Relaxed point defects in Ge2In2O7 (Fd-3m)

Each is one defect in a periodic cell, named by the atoms that it adds and removes. Nearby atoms may have rearranged, and its site needn't be the most stable one. Unless it was free, the lattice is the bulk crystal's, which may come from another functional.

O in place of one In atom (Ge16In15O57, charge -1), loosely relaxed in r2SCAN:
88
Lattice="0 9.7381 0 -9.7381 0 0 0 0 9.7381" pbc="T T T"
In -2.453 2.411 0.005
In -0.019 4.852 0.027
In -7.328 7.299 0.004
Ge -2.468 7.265 0.016
In -4.873 9.688 0.037
Ge -4.907 4.828 0.069
O -1.242 8.498 0.761
O -6.117 3.605 0.918
O -6.579 1.094 0.985
O -8.615 3.166 1.044
O -0.798 1.189 1.187
O -1.637 6.064 1.223
O -3.672 8.091 1.228
O -8.546 8.943 1.159
O -3.672 1.23 1.255
O -3.663 4.09 1.273
O -8.503 6.068 1.253
O -5.645 6.062 1.278
O -1.232 3.637 1.647
O -6.101 8.494 1.638
Ge -7.301 0.007 2.333
Ge -9.729 2.435 2.355
In -0.024 7.294 2.426
In -2.448 9.714 2.432
Ge -2.425 4.867 2.477
Ge -4.872 7.302 2.481
In -4.691 2.556 2.593
In -7.189 5.038 2.593
O -8.446 1.283 3.06
O -3.569 6.164 3.139
O -6.027 0.866 3.496
O -8.876 3.696 3.537
O -1.119 1.605 3.646
O -3.06 3.579 3.648
O -6.161 6.676 3.647
O -8.139 8.606 3.616
O -1.175 5.595 3.667
O -1.289 8.45 3.652
O -4.144 8.556 3.669
O -6.021 3.72 3.935
O -3.581 1.207 4.109
O -8.525 6.147 4.113
In -7.399 2.329 4.702
Ge -4.893 0.077 4.841
In -2.557 7.171 4.814
Ge -2.338 2.406 4.885
Ge -9.663 4.851 4.853
Ge -7.338 7.408 4.873
In -0.087 9.661 4.901
O -5.325 4.425 5.221
O -0.994 3.506 5.597
O -6.256 8.768 5.58
O -5.611 1.447 5.921
O -8.542 1.209 6.028
O -8.314 4.129 5.964
O -8.671 8.117 6.035
O -1.633 1.084 6.058
O -0.726 5.955 6.13
O -3.806 9.019 6.135
O -3.631 6.113 6.183
O -3.346 3.061 6.305
O -6.68 6.408 6.3
O -5.824 3.928 6.417
O -1.373 8.384 6.521
In -7.358 0.008 7.304
Ge -4.758 2.397 7.28
In -0.004 2.403 7.298
In -2.476 4.858 7.298
Ge -7.353 5.011 7.291
In -4.888 7.274 7.291
Ge -0.086 7.272 7.294
Ge -2.494 9.663 7.302
O -3.726 1.119 8.139
O -8.605 6.084 8.139
O -6.179 1.768 8.322
O -8.034 3.648 8.401
O -1.283 0.732 8.505
O -1.234 3.63 8.514
O -1.274 6.501 8.529
O -9.031 8.517 8.469
O -6.12 8.519 8.505
O -3.248 8.46 8.534
O -4.16 3.589 8.599
O -6.144 5.59 8.598
O -8.576 1.215 8.884
O -3.698 6.033 9.052
Ge -7.315 2.438 9.671
Ge -0.044 9.716 9.698

O in place of one In atom (Ge16In15O57, charge -3), loosely relaxed in r2SCAN:
88
Lattice="0 9.7381 0 -9.7381 0 0 0 0 9.7381" pbc="T T T"
In -4.904 0.008 0.014
Ge -0.005 0.01 0.021
Ge -7.291 2.425 0.002
In -9.716 4.848 0.031
In -7.303 7.291 0.017
O -6.007 3.574 0.612
O -1.249 8.547 0.784
O -6.57 1.165 1.184
O -3.626 1.224 1.214
O -0.768 1.234 1.228
O -8.52 3.189 1.195
O -3.618 4.115 1.213
O -1.618 6.102 1.198
O -3.684 8.112 1.181
O -5.642 6.021 1.281
O -8.506 6.092 1.275
O -8.56 8.963 1.26
O -1.185 3.674 1.642
O -6.111 8.504 1.615
Ge -9.694 2.462 2.446
Ge -2.415 4.903 2.441
Ge -4.865 7.307 2.441
In -2.427 9.732 2.44
Ge -7.304 0.017 2.454
In -4.622 2.549 2.503
In -0.009 7.327 2.458
In -7.233 5.076 2.646
O -6.466 3.166 3.04
O -3.551 6.195 3.095
O -8.521 1.229 3.218
O -3.071 3.603 3.586
O -1.188 5.657 3.649
O -6.17 6.741 3.605
O -4.088 8.554 3.627
O -6.072 0.692 3.659
O -1.187 1.658 3.663
O -8.97 3.71 3.658
O -1.244 8.513 3.687
O -8.126 8.564 3.697
O -3.63 1.231 4.086
O -5.971 4.104 4.226
O -8.537 6.146 4.152
In -2.528 7.233 4.82
In -9.729 0.031 4.871
Ge -4.862 0.008 4.86
Ge -2.42 2.452 4.885
Ge -9.731 4.886 4.887
Ge -7.298 7.346 4.924
In -7.193 2.538 5.013
O -1.186 3.651 5.639
O -6.084 8.563 5.681
O -1.612 1.206 6.087
O -8.487 1.251 6.097
O -5.607 1.252 6.06
O -8.526 4.124 6.112
O -3.627 6.124 6.123
O -0.749 6.093 6.094
O -8.534 8.137 6.132
O -3.637 9.01 6.06
O -3.551 3.099 6.175
O -6.648 6.188 6.204
O -1.213 8.529 6.558
O -6.178 3.564 6.765
In -2.512 4.821 7.221
In -4.922 7.221 7.245
In -7.285 0.004 7.318
Ge -4.845 2.442 7.314
In -9.723 2.462 7.311
Ge -7.304 4.886 7.336
Ge -0.023 7.31 7.327
Ge -2.434 9.731 7.302
O -3.651 1.195 8.11
O -8.56 6.082 8.138
O -1.219 0.779 8.534
O -6.083 1.571 8.513
O -8.134 3.653 8.545
O -4.049 3.652 8.527
O -1.23 3.681 8.498
O -1.246 6.548 8.519
O -6.082 8.481 8.512
O -3.205 8.512 8.5
O -6.114 5.663 8.575
O -8.978 8.509 8.571
O -8.53 1.207 8.958
O -3.681 6.092 9.011
In -2.42 2.441 9.712
Ge -4.874 4.852 9.734
Ge -2.451 7.308 9.725

O in place of one In atom (Ge16In15O57, charge -2, atomic moments summing to 0.9 μB), loosely relaxed in r2SCAN:
88
Lattice="0 9.7381 0 -9.7381 0 0 0 0 9.7381" pbc="T T T"
In -2.446 2.434 0.008
Ge -4.899 4.844 0.042
In -0.021 4.854 0.03
In -7.313 7.298 0.011
Ge -2.466 7.279 0.017
In -4.891 9.72 0.03
O -6.11 3.627 0.727
O -1.238 8.509 0.765
O -6.571 1.138 1.053
O -8.599 3.176 1.061
O -0.795 1.205 1.166
O -1.64 6.075 1.233
O -3.671 8.103 1.233
O -8.541 8.949 1.163
O -3.672 1.239 1.252
O -3.678 4.106 1.278
O -8.506 6.073 1.253
O -5.637 6.062 1.28
O -1.243 3.644 1.627
O -6.102 8.497 1.626
Ge -7.303 0.004 2.354
Ge -0.001 2.441 2.356
In -0.025 7.282 2.44
In -2.462 9.719 2.441
Ge -2.441 4.869 2.483
Ge -4.877 7.3 2.484
In -4.716 2.553 2.562
In -7.195 5.028 2.561
O -8.486 1.256 3.082
O -3.571 6.173 3.142
O -6.052 0.768 3.539
O -6.196 3.549 3.499
O -8.975 3.69 3.546
O -1.157 1.601 3.62
O -8.144 8.585 3.617
O -3.058 3.582 3.651
O -1.197 5.613 3.682
O -6.162 6.685 3.652
O -4.132 8.546 3.682
O -1.28 8.464 3.65
O -3.603 1.208 4.107
O -8.536 6.14 4.109
In -7.358 2.383 4.67
In -2.554 7.192 4.808
Ge -4.901 0.071 4.85
Ge -2.353 2.403 4.878
Ge -9.673 4.845 4.853
Ge -7.341 7.391 4.878
In -0.048 9.696 4.856
O -5.34 4.408 5.465
O -1.014 3.512 5.615
O -6.236 8.733 5.614
O -5.613 1.451 5.939
O -8.297 4.131 5.946
O -1.615 1.074 6.037
O -8.509 1.236 6.004
O -8.672 8.129 6.035
O -0.711 5.95 6.141
O -3.797 9.034 6.141
O -3.589 6.155 6.213
O -3.339 3.037 6.314
O -6.707 6.407 6.315
O -1.371 8.376 6.522
O -5.839 3.907 6.642
In -7.345 0.018 7.284
In -9.725 2.403 7.283
Ge -4.748 2.391 7.306
In -2.464 4.838 7.286
Ge -7.354 4.999 7.308
In -4.905 7.28 7.286
Ge -0.083 7.273 7.298
Ge -2.474 9.663 7.298
O -3.687 1.126 8.149
O -8.617 6.066 8.15
O -6.134 1.703 8.373
O -8.045 3.62 8.382
O -1.247 0.73 8.482
O -1.209 3.628 8.508
O -1.27 6.506 8.538
O -9.017 8.506 8.477
O -6.118 8.534 8.508
O -3.241 8.474 8.538
O -4.087 3.599 8.598
O -6.145 5.658 8.6
O -8.549 1.202 8.89
O -3.692 6.052 9.049
Ge -7.304 2.442 9.668
Ge -0.031 9.716 9.697

Ge in place of one O atom (Ge17In16O55, charge +2), loosely relaxed in r2SCAN:
88
Lattice="0 9.7381 0 -9.7381 0 0 0 0 9.7381" pbc="T T T"
Ge -2.377 7.117 0.035
In -4.553 9.466 0.032
Ge -0.086 9.652 0.005
In -2.409 2.366 0.08
Ge -4.89 4.902 0.07
Ge -5.866 2.104 0.277
O -6.306 3.905 0.758
O -1.037 8.284 0.866
O -8.242 9.229 0.95
O -9.007 3.465 1.145
O -5.603 6.267 1.127
O -1.62 5.859 1.225
O -8.475 6.191 1.189
O -3.501 7.96 1.257
O -3.489 1.09 1.354
O -0.666 1.071 1.367
O -3.845 4.105 1.433
O -5.956 8.684 1.627
O -1.6 3.3 1.954
In -7.316 4.921 2.422
Ge -4.835 7.335 2.437
Ge -7.296 9.719 2.444
Ge -0.073 2.428 2.526
Ge -2.5 4.795 2.532
In -0.072 7.136 2.498
In -2.263 9.678 2.494
In -4.551 2.405 2.709
O -8.23 1.482 2.938
O -3.673 6.085 3.256
O -5.938 0.799 3.449
O -8.974 3.705 3.618
O -6.054 3.696 3.599
O -6.13 6.615 3.575
O -4.051 8.529 3.638
O -8.142 8.592 3.576
O -1.246 5.598 3.687
O -1.183 8.436 3.737
O -1.025 1.572 3.893
O -3.239 3.684 3.939
O -8.534 6.141 4.065
O -3.486 1.17 4.204
Ge -4.833 0.001 4.824
In -7.267 2.455 4.763
Ge -7.319 7.372 4.805
Ge -9.695 4.896 4.859
In -4.933 4.943 4.867
In -2.482 7.28 4.892
In -0.083 9.678 5.046
Ge -2.37 2.398 5.052
O -6.144 8.623 5.554
O -1.143 3.661 5.663
O -5.592 1.343 5.854
O -8.477 1.248 5.98
O -8.413 4.149 6.009
O -6.526 6.168 6.025
O -8.543 8.108 6.028
O -3.652 6.057 6.117
O -0.729 6.075 6.099
O -3.679 8.913 6.078
O -1.619 1.21 6.317
O -3.467 3.154 6.4
O -5.964 3.75 6.51
O -1.256 8.484 6.576
In -9.718 2.59 7.138
In -7.33 0 7.247
Ge -4.892 2.367 7.244
In -4.933 7.308 7.233
Ge -7.232 4.913 7.268
In -2.364 4.88 7.292
Ge -9.701 7.315 7.278
Ge -2.511 9.642 7.375
O -3.871 0.989 8.04
O -8.417 6.173 8.03
O -6.335 1.69 8.211
O -8.227 3.74 8.444
O -5.974 5.662 8.448
O -1.148 6.51 8.514
O -3.247 8.231 8.487
O -8.987 8.568 8.459
O -6.062 8.571 8.476
O -1.279 3.609 8.568
O -9.033 1.305 8.717
O -1.625 0.483 8.88
O -4.43 3.251 8.906
O -3.473 5.764 9.021
In -9.722 5.037 9.59
Ge -8.074 2.44 9.735
In -7.261 7.403 9.722

Ge in place of one O atom (Ge17In16O55, charge +4), loosely relaxed in r2SCAN:
88
Lattice="0 9.7381 0 -9.7381 0 0 0 0 9.7381" pbc="T T T"
In -2.43 2.493 0.032
Ge -4.836 4.859 0.007
In -0.094 4.896 0.019
Ge -2.404 7.247 0.007
Ge -6.976 0.29 0.287
O -6.05 3.579 0.827
O -1.194 8.48 0.812
O -8.379 9.091 1.133
O -3.653 1.246 1.246
O -0.777 1.204 1.208
O -8.502 3.207 1.207
O -3.651 4.107 1.234
O -8.566 6.078 1.24
O -5.665 6.083 1.199
O -1.682 6.062 1.229
O -3.671 8.053 1.178
O -1.219 3.645 1.661
O -6.148 8.519 1.787
Ge -0.008 2.424 2.425
Ge -2.443 4.866 2.449
In -2.43 0.032 2.494
In -4.739 2.519 2.519
In -7.334 4.884 2.498
In -0.098 7.179 2.496
Ge -4.878 7.292 2.453
Ge -7.341 9.606 2.743
O -8.504 1.203 3.207
O -3.664 6.088 3.198
O -6.05 0.827 3.577
O -1.22 1.661 3.647
O -8.989 3.633 3.636
O -4.089 8.538 3.634
O -6.08 3.658 3.658
O -3.198 3.662 3.662
O -1.233 5.629 3.656
O -6.107 6.521 3.656
O -8.217 8.434 3.717
O -1.238 8.504 3.654
O -3.651 1.234 4.108
O -8.522 6.041 4.112
Ge -4.837 0.008 4.859
In -0.094 0.018 4.896
Ge -2.444 2.449 4.867
In -7.334 2.498 4.885
In -4.867 4.869 4.869
Ge -0.024 4.865 4.865
Ge -7.321 7.236 4.887
In -2.447 7.29 4.869
O -1.235 3.658 5.63
O -6.098 8.524 5.577
O -8.524 4.113 6.044
O -8.568 1.241 6.079
O -5.666 1.199 6.082
O -1.683 1.23 6.063
O -3.666 3.199 6.087
O -6.488 6.117 6.115
O -3.652 6.077 6.076
O -0.775 6.09 6.089
O -8.494 8.047 6.114
O -3.678 8.953 6.104
O -6.109 3.657 6.522
O -1.199 8.538 6.503
In -7.295 9.648 7.054
Ge -2.407 0.008 7.247
In -0.1 2.497 7.18
Ge -7.321 4.891 7.236
Ge -4.88 2.454 7.292
In -2.448 4.869 7.29
In -4.858 7.286 7.285
Ge -0.011 7.306 7.304
O -8.49 6.122 8.045
O -3.676 1.177 8.052
O -8.22 3.724 8.438
O -1.198 0.815 8.483
O -6.153 1.792 8.517
O -4.089 3.634 8.537
O -1.24 3.655 8.505
O -6.096 5.58 8.523
O -1.197 6.502 8.537
O -9.002 8.539 8.531
O -3.098 8.463 8.463
O -6.201 8.692 8.69
O -3.676 6.104 8.952
O -8.38 1.138 9.094
Ge -7.342 2.746 9.606
In -7.293 7.056 9.649
In -4.406 9.617 9.618
Ge -0.112 9.713 9.712

Ge in place of one O atom (Ge17In16O55, charge +6), loosely relaxed in r2SCAN:
88
Lattice="0 9.7381 0 -9.7381 0 0 0 0 9.7381" pbc="T T T"
In -2.468 2.522 0.044
In -0.129 4.875 0.041
Ge -7.132 0.051 0.053
O -1.169 8.456 0.784
O -6.183 3.859 0.854
O -5.6 6.378 1
O -0.827 1.204 1.206
O -8.558 3.205 1.249
O -8.57 6.08 1.192
O -1.694 6.07 1.23
O -3.617 8.087 1.189
O -8.413 9.14 1.187
O -3.629 1.309 1.311
O -3.722 4.177 1.265
O -6.056 9.386 1.508
O -1.271 3.646 1.651
Ge -0.079 2.426 2.424
Ge -2.451 4.882 2.448
Ge -4.784 7.273 2.417
In -2.466 0.045 2.523
In -7.408 4.879 2.512
In -0.089 7.202 2.461
In -4.728 2.557 2.558
Ge -7.364 9.727 2.774
O -8.546 1.261 3.196
O -3.679 6.092 3.236
O -6.207 6.639 3.402
O -4.207 8.62 3.54
O -1.264 1.649 3.65
O -9.045 3.636 3.629
O -1.248 8.505 3.643
O -6.097 3.676 3.673
O -3.19 3.672 3.674
O -1.248 5.642 3.653
O -8.162 8.46 3.692
O -6.176 0.855 3.855
O -8.551 6.041 4.065
O -3.717 1.264 4.178
In -4.805 4.84 4.845
Ge -7.292 7.18 4.809
In -0.127 0.038 4.878
Ge -2.447 2.447 4.882
In -7.408 2.514 4.874
Ge -0.042 4.855 4.853
In -2.377 7.267 4.893
Ge -4.842 9.72 4.921
O -1.244 3.653 5.641
O -6.017 8.372 5.61
O -6.463 5.902 5.897
O -8.548 4.068 6.035
O -3.579 8.903 6.034
O -8.568 1.193 6.077
O -1.692 1.23 6.072
O -3.671 3.237 6.095
O -3.62 6.06 6.06
O -0.772 6.083 6.082
O -8.465 7.95 6.06
O -5.601 1.003 6.376
O -1.123 8.546 6.526
O -6.199 3.408 6.629
In -7.32 9.503 6.926
In -0.087 2.462 7.202
Ge -7.29 4.811 7.175
Ge -2.378 9.721 7.247
Ge -4.781 2.418 7.271
In -2.373 4.896 7.266
Ge -9.711 7.282 7.282
In -4.793 7.273 7.272
O -8.463 6.059 7.947
O -3.618 1.189 8.087
O -6.015 5.611 8.368
O -1.169 0.784 8.459
O -1.249 3.643 8.505
O -8.158 3.686 8.45
O -1.122 6.523 8.547
O -8.888 8.544 8.546
O -3.128 8.451 8.453
O -4.212 3.536 8.623
O -6.193 8.657 8.655
O -3.577 6.031 8.903
O -8.412 1.185 9.14
O -6.056 1.508 9.399
In -7.321 6.925 9.5
Ge -7.367 2.775 9.726
Ge -4.844 4.921 9.719
Ge -2.378 7.245 9.721
In -4.374 9.669 9.671
Ge -0.144 9.726 9.727

Ge in place of one O atom (Ge17In16O55, charge -2), loosely relaxed in r2SCAN:
88
Lattice="0 9.7381 0 -9.7381 0 0 0 0 9.7381" pbc="T T T"
In -4.971 0.041 0.042
In -9.698 4.767 0.041
O -6.094 3.647 0.476
O -1.229 8.508 0.741
O -6.623 1.122 1.122
O -8.618 3.115 1.121
O -3.59 1.168 1.169
O -0.814 1.192 1.196
O -3.624 4.142 1.195
O -8.571 6.149 1.169
O -5.597 6.116 1.194
O -1.641 6.103 1.186
O -3.634 8.096 1.186
O -8.545 8.924 1.196
O -1.248 3.635 1.59
O -6.102 8.492 1.591
Ge -0.02 2.421 2.421
Ge -2.386 4.91 2.405
In -0.046 7.334 2.409
Ge -4.828 7.353 2.405
Ge -7.318 9.719 2.421
In -2.404 9.692 2.408
In -4.411 2.502 2.51
In -7.236 5.327 2.509
O -8.612 1.127 3.118
O -3.648 6.09 3.145
Ge -6.492 3.246 3.236
O -6.092 0.479 3.649
O -1.246 1.59 3.637
O -9.26 3.648 3.647
O -1.223 5.728 3.64
O -8.148 8.493 3.637
O -4.01 8.516 3.64
O -2.949 3.654 3.656
O -6.085 6.79 3.655
O -1.224 8.514 3.666
O -3.621 1.193 4.144
O -8.546 6.118 4.143
In -9.694 0.044 4.771
In -4.954 4.785 4.78
Ge -2.383 2.405 4.912
Ge -0.034 4.859 4.859
In -2.463 7.275 4.853
Ge -7.333 7.355 4.912
Ge -4.879 9.705 4.859
In -7.227 2.51 5.312
O -1.221 3.639 5.729
O -6.099 8.516 5.729
O -3.697 6.041 6.042
O -8.563 1.175 6.144
O -5.595 1.197 6.113
O -1.639 1.185 6.105
O -3.645 3.145 6.092
O -8.541 4.143 6.111
O -6.593 6.092 6.091
O -0.79 6.075 6.076
O -8.552 8.099 6.105
O -3.662 8.948 6.076
O -1.249 8.489 6.522
O -6.085 3.652 6.789
In -0.042 2.41 7.332
In -2.463 4.852 7.276
In -4.886 7.274 7.276
Ge -0.04 7.294 7.296
In -7.327 9.696 7.332
Ge -2.443 9.697 7.296
Ge -4.828 2.405 7.353
Ge -7.333 4.91 7.352
O -3.635 1.185 8.097
O -8.553 6.103 8.097
O -1.229 0.739 8.512
O -6.102 1.588 8.491
O -8.15 3.635 8.489
O -4.011 3.638 8.517
O -1.226 3.664 8.511
O -6.098 5.727 8.515
O -1.249 6.518 8.49
O -8.998 8.508 8.512
O -6.073 8.513 8.512
O -3.219 8.488 8.49
O -8.544 1.193 8.923
O -3.663 6.074 8.949
Ge -7.319 2.42 9.718
In -2.405 2.41 9.692
Ge -4.881 4.858 9.706
In -7.327 7.333 9.692
Ge -2.444 7.293 9.698
Ge -0.007 9.73 9.732

Ge in place of one O atom (Ge17In16O55, charge +3, atomic moments summing to 0.8 μB), loosely relaxed in r2SCAN:
88
Lattice="0 9.7381 0 -9.7381 0 0 0 0 9.7381" pbc="T T T"
Ge -2.365 7.11 0.035
In -4.55 9.398 0.034
Ge -0.071 9.662 0.015
In -2.322 2.332 0.116
Ge -4.899 4.928 0.069
Ge -5.657 2.144 0.251
O -6.368 3.853 0.698
O -1.036 8.287 0.856
O -8.227 9.248 0.947
O -8.963 3.409 1.115
O -5.638 6.239 1.143
O -1.627 5.855 1.227
O -8.487 6.18 1.188
O -3.526 1.095 1.341
O -3.504 7.935 1.261
O -0.702 1.064 1.373
O -3.896 4.097 1.454
O -5.95 8.68 1.625
O -1.579 3.324 1.935
In -7.325 4.937 2.441
Ge -4.842 7.326 2.447
Ge -7.289 9.716 2.45
Ge -0.062 2.418 2.515
Ge -2.512 4.795 2.533
In -0.088 7.135 2.498
In -2.295 9.673 2.505
In -4.549 2.402 2.771
O -8.218 1.487 2.922
O -3.686 6.077 3.26
O -5.936 0.8 3.464
O -8.983 3.716 3.592
O -6.062 3.699 3.6
O -6.14 6.617 3.576
O -4.053 8.53 3.637
O -8.147 8.598 3.574
O -1.259 5.597 3.689
O -1.192 8.439 3.734
O -1.027 1.577 3.889
O -3.23 3.68 3.946
O -8.544 6.147 4.059
O -3.493 1.168 4.228
In -7.295 2.467 4.762
Ge -7.333 7.377 4.799
Ge -4.841 9.726 4.835
Ge -9.701 4.897 4.852
In -4.936 4.955 4.863
In -2.473 7.274 4.899
In -0.089 9.675 5.042
Ge -2.36 2.398 5.059
O -6.148 8.613 5.552
O -1.138 3.659 5.67
O -5.631 1.313 5.896
O -8.487 1.249 5.992
O -8.404 4.151 5.983
O -6.523 6.171 6.013
O -8.549 8.114 6.024
O -3.651 6.054 6.119
O -0.725 6.074 6.099
O -3.688 8.91 6.087
O -1.626 1.207 6.318
O -3.464 3.145 6.417
O -5.96 3.75 6.512
O -1.264 8.484 6.576
In -9.734 2.571 7.145
Ge -4.899 2.366 7.225
Ge -7.234 4.938 7.24
In -4.935 7.309 7.22
In -7.33 9.728 7.233
In -2.348 4.886 7.285
Ge -9.704 7.323 7.277
Ge -2.518 9.642 7.375
O -8.406 6.197 8.025
O -3.915 0.969 8.054
O -6.384 1.744 8.279
O -8.241 3.782 8.4
O -5.967 5.658 8.438
O -1.141 6.503 8.514
O -3.233 8.226 8.49
O -8.991 8.591 8.452
O -6.067 8.569 8.472
O -1.275 3.606 8.569
O -8.974 1.331 8.773
O -1.593 0.507 8.851
O -4.43 3.221 8.94
O -3.469 5.751 9.028
In -9.735 5.03 9.603
Ge -7.97 2.528 9.65
In -7.293 7.409 9.709

Ge in place of one O atom (Ge17In16O55, charge +5, atomic moments summing to 0.8 μB), loosely relaxed in r2SCAN:
88
Lattice="0 9.7381 0 -9.7381 0 0 0 0 9.7381" pbc="T T T"
In -2.468 2.518 0.044
In -0.123 4.873 0.041
Ge -7.119 0.044 0.05
O -1.165 8.455 0.788
O -6.186 3.856 0.862
O -5.595 6.373 1.004
O -0.826 1.205 1.206
O -8.567 3.21 1.249
O -8.57 6.08 1.195
O -1.691 6.067 1.232
O -3.609 8.084 1.19
O -8.416 9.146 1.188
O -3.63 1.303 1.306
O -3.721 4.174 1.265
O -6.048 9.362 1.514
O -1.277 3.645 1.655
Ge -0.084 2.428 2.426
Ge -4.788 7.28 2.414
In -2.465 0.045 2.518
In -7.407 4.881 2.512
Ge -2.455 4.883 2.45
In -0.084 7.209 2.46
In -4.742 2.553 2.551
Ge -7.367 9.735 2.768
O -8.555 1.262 3.203
O -3.679 6.097 3.234
O -6.206 6.635 3.405
O -4.2 8.62 3.541
O -1.27 1.653 3.648
O -9.05 3.638 3.632
O -1.248 8.509 3.642
O -6.102 3.68 3.676
O -3.197 3.675 3.676
O -1.252 5.643 3.655
O -8.164 8.463 3.686
O -6.18 0.861 3.853
O -8.553 6.044 4.068
O -3.718 1.267 4.174
In -4.812 4.843 4.845
Ge -7.293 7.186 4.808
In -0.122 0.038 4.877
In -7.406 2.513 4.877
Ge -2.451 2.451 4.882
Ge -0.045 4.858 4.854
In -2.382 7.273 4.892
Ge -4.843 9.724 4.917
O -1.247 3.656 5.641
O -6.023 8.383 5.587
O -6.469 5.906 5.903
O -8.55 4.07 6.037
O -3.577 8.91 6.03
O -8.568 1.195 6.079
O -1.689 1.233 6.069
O -3.672 3.237 6.098
O -3.622 6.061 6.061
O -0.773 6.085 6.083
O -8.464 7.952 6.061
O -5.594 1.009 6.37
O -1.124 8.545 6.517
O -6.199 3.41 6.626
In -7.313 9.506 6.932
In -0.082 2.461 7.209
Ge -7.292 4.808 7.182
Ge -2.372 9.722 7.244
Ge -4.784 2.417 7.275
In -2.378 4.896 7.271
Ge -9.711 7.285 7.285
In -4.804 7.277 7.278
O -8.464 6.058 7.948
O -3.609 1.191 8.083
O -6.023 5.585 8.38
O -1.165 0.788 8.457
O -1.249 3.643 8.507
O -8.159 3.678 8.453
O -1.124 6.514 8.546
O -8.912 8.537 8.541
O -3.098 8.452 8.453
O -4.206 3.536 8.624
O -6.167 8.641 8.637
O -3.579 6.03 8.907
O -8.413 1.183 9.142
O -6.048 1.509 9.388
In -7.315 6.929 9.503
Ge -7.368 2.766 9.734
Ge -4.846 4.917 9.723
Ge -2.373 7.242 9.722
In -4.364 9.66 9.66
Ge -0.14 9.726 9.727

Ge in place of one In atom (Ge17In15O56, charge +1), loosely relaxed in r2SCAN:
88
Lattice="0 9.7381 0 -9.7381 0 0 0 0 9.7381" pbc="T T T"
Ge -7.338 2.401 0.029
Ge -4.888 4.85 0.071
O -1.249 8.489 0.718
O -6.114 3.625 0.867
O -1.676 6.057 1.12
O -3.681 8.062 1.119
O -3.693 1.208 1.217
O -0.811 1.193 1.199
O -8.53 6.046 1.216
O -8.546 8.929 1.199
O -6.587 1.205 1.264
O -8.536 3.153 1.262
O -3.675 4.098 1.326
O -5.64 6.065 1.324
O -1.208 3.626 1.663
O -6.112 8.532 1.661
In -2.413 0.033 2.404
In -4.959 2.392 2.436
In -7.346 4.782 2.437
Ge -2.34 4.881 2.384
In -9.704 7.327 2.402
Ge -4.857 7.399 2.383
Ge -0.018 2.384 2.452
Ge -7.355 9.721 2.452
O -3.552 6.187 3.134
O -8.683 1.056 3.2
O -4.095 8.661 3.548
O -1.342 1.746 3.608
O -1.079 5.645 3.55
O -7.991 8.395 3.606
O -1.192 8.545 3.627
O -6.185 0.868 3.701
O -8.871 3.555 3.7
O -5.843 3.896 3.792
O -3.204 3.919 3.831
O -5.82 6.534 3.83
O -3.753 1.378 4.101
O -8.361 5.986 4.101
Ge -4.574 5.164 4.325
In -9.719 0.023 4.882
Ge -4.889 0.055 4.854
Ge -2.467 2.474 4.925
Ge -9.683 4.85 4.855
Ge -7.265 7.272 4.925
In -2.357 7.377 4.931
In -7.168 2.571 5.05
O -1.184 3.653 5.628
O -6.085 8.554 5.627
O -3.784 5.955 5.809
O -1.663 1.194 6.047
O -0.781 6.111 5.998
O -8.544 8.076 6.047
O -3.627 8.955 5.997
O -8.492 1.247 6.094
O -5.621 1.216 6.136
O -8.522 4.118 6.136
O -3.585 3.172 6.233
O -6.566 6.153 6.232
O -1.213 8.525 6.513
O -6.131 3.607 6.677
In -4.93 7.234 7.249
In -0.005 2.424 7.316
In -2.507 4.809 7.25
Ge -0.01 7.29 7.277
In -7.315 9.733 7.315
Ge -2.449 9.727 7.277
Ge -4.874 2.431 7.369
Ge -7.307 4.864 7.369
O -3.671 1.163 8.09
O -8.575 6.067 8.09
O -1.279 6.502 8.422
O -3.237 8.459 8.422
O -1.234 0.749 8.494
O -1.254 3.633 8.51
O -8.989 8.504 8.494
O -6.106 8.485 8.51
O -6.093 1.625 8.586
O -8.113 3.645 8.585
O -4.131 3.583 8.652
O -6.155 5.606 8.651
O -3.699 6.038 8.893
O -8.544 1.195 8.976
In -2.451 2.396 9.729
In -0.018 4.862 9.696
In -7.342 7.287 9.728
Ge -2.458 7.28 9.654
In -4.875 9.719 9.695
Ge -0.028 9.71 9.714
